Relaxed structures: ZnS0.375Se0.4375Te0.1875/ZnSe on GaAs(001)

Each layer is strained to the substrate's lattice, and an alloy is one quasirandom cell.

Bulk ZnS0.375Se0.4375Te0.1875, strained in its (001) plane (6 S, 7 Se, 3 Te and 16 Zn atoms), relaxed in r2SCAN+rVV10:
32
Lattice="7.9917 0 0 0 7.9917 0 0 0 11.1775" pbc="T T T"
Zn 0.071 0.101 0.805
Zn 3.917 0.087 0.846
Zn 0.002 3.898 0.877
Zn 3.994 3.91 0.907
S 1.963 0.045 2.171
Se 6.021 0.04 2.161
S 1.968 3.95 2.162
S 6.026 3.943 2.162
Zn 6.146 5.917 3.439
Zn 1.856 5.988 3.378
Zn 1.93 2.003 3.488
Zn 6.069 2.062 3.558
Se 3.978 2.023 4.843
S 0.025 2.019 4.857
S 0.025 5.972 4.852
Te 3.981 5.979 4.855
Zn 0.011 0.016 6.111
Zn 0.065 3.978 6.179
Zn 3.995 0.107 6.314
Zn 3.919 3.899 6.373
Se 1.952 0.049 7.629
Se 6.046 0.061 7.617
S 1.948 3.937 7.616
Se 6.032 3.943 7.612
Zn 1.985 5.913 8.86
Zn 6.003 5.996 8.923
Zn 6.012 2.006 9.126
Zn 1.974 2.069 9.058
Se 0.02 2.023 10.517
Se 3.973 2.019 10.517
Te 0.019 5.974 10.516
Te 3.975 5.976 10.509

A superlattice of the two layers (11 S, 33 Se, 4 Te and 48 Zn atoms), relaxed in r2SCAN:
96
Lattice="7.9917 0 0 0 7.9917 0 0 0 33.6959" pbc="T T T"
Zn 0.053 0.022 0.725
Zn 3.931 0 0.81
Zn 0.006 3.982 0.768
Zn 3.995 3.998 0.847
S 1.952 0.016 2.098
Se 6.031 0.014 2.116
S 1.958 3.991 2.085
S 6.039 3.984 2.088
Zn 1.925 2.012 3.389
Zn 6.146 5.917 3.422
Zn 1.852 5.991 3.352
Zn 6.073 2.075 3.466
S 0.027 2.023 4.785
Se 3.975 2.033 4.761
S 0.025 5.975 4.828
Te 3.977 5.983 4.827
Zn 0.015 0.029 6.073
Zn 0.065 3.97 6.136
Zn 3.991 0.132 6.262
Zn 3.918 3.89 6.328
Se 1.955 0.057 7.595
Se 6.04 0.074 7.578
S 1.947 3.931 7.581
Se 6.029 3.943 7.578
Zn 1.981 5.913 8.828
Zn 5.993 6.006 8.886
Zn 1.972 2.072 9.041
Zn 6.01 2.013 9.104
Se 0.017 2.02 10.501
Se 3.971 2.019 10.502
Te 0.012 5.97 10.489
Te 3.969 5.975 10.491
Zn 0.076 0.093 11.967
Zn 3.909 0.087 12.015
Zn 7.982 3.896 12.044
Zn 3.984 3.909 12.077
Se 6.02 0.037 13.321
S 1.956 3.939 13.345
S 6.017 3.927 13.344
S 1.96 0.049 13.353
Zn 6.129 5.918 14.604
Zn 1.856 5.981 14.56
Zn 1.921 2.002 14.702
Zn 6.064 2.035 14.749
S 0.008 5.978 16.019
Te 3.981 5.979 16.041
S 0.009 2.001 16.076
Se 3.981 2.007 16.067
Zn 0.001 7.975 17.341
Zn 0.009 4.002 17.356
Zn 3.998 0.082 17.543
Zn 3.972 3.909 17.576
Se 1.948 0.01 18.866
Se 6.047 0.01 18.864
Se 1.936 3.979 18.897
Se 6.041 3.979 18.869
Zn 1.962 1.984 20.317
Zn 6.034 1.995 20.304
Zn 1.982 6.001 20.281
Zn 6.012 5.991 20.273
Se 4.001 1.993 21.688
Se 0 5.994 21.72
Se 4 5.993 21.682
Se -0.001 1.993 21.761
Zn 0.007 4.008 23.149
Zn 4.002 3.995 23.112
Zn 4.002 7.988 23.115
Zn 0.005 7.976 23.152
Se 2.013 3.997 24.551
Se 5.991 3.997 24.55
Se 2.012 7.988 24.552
Se 5.99 7.988 24.551
Zn 2.006 1.997 25.97
Zn 5.998 1.996 25.966
Zn 2.008 5.993 25.975
Zn 5.997 5.994 25.97
Se 0.004 1.996 27.389
Se 4.004 1.996 27.389
Se 0.004 5.996 27.389
Se 4.004 5.996 27.389
Zn 0.007 0 28.818
Zn 4.012 3.998 28.8
Zn 7.987 3.996 28.809
Zn 4.003 7.991 28.809
Se 2.011 0 30.234
Se 2.01 4.005 30.206
Se 5.992 3.999 30.236
Se 5.993 7.99 30.236
Zn 2.023 2.02 31.627
Zn 2.016 5.982 31.647
Zn 5.976 1.997 31.654
Zn 5.985 5.996 31.664
Se 0.014 2.013 33.02
Se 0.012 5.987 33.049
Se 3.988 2.009 33.094
Se 3.991 5.986 33.096
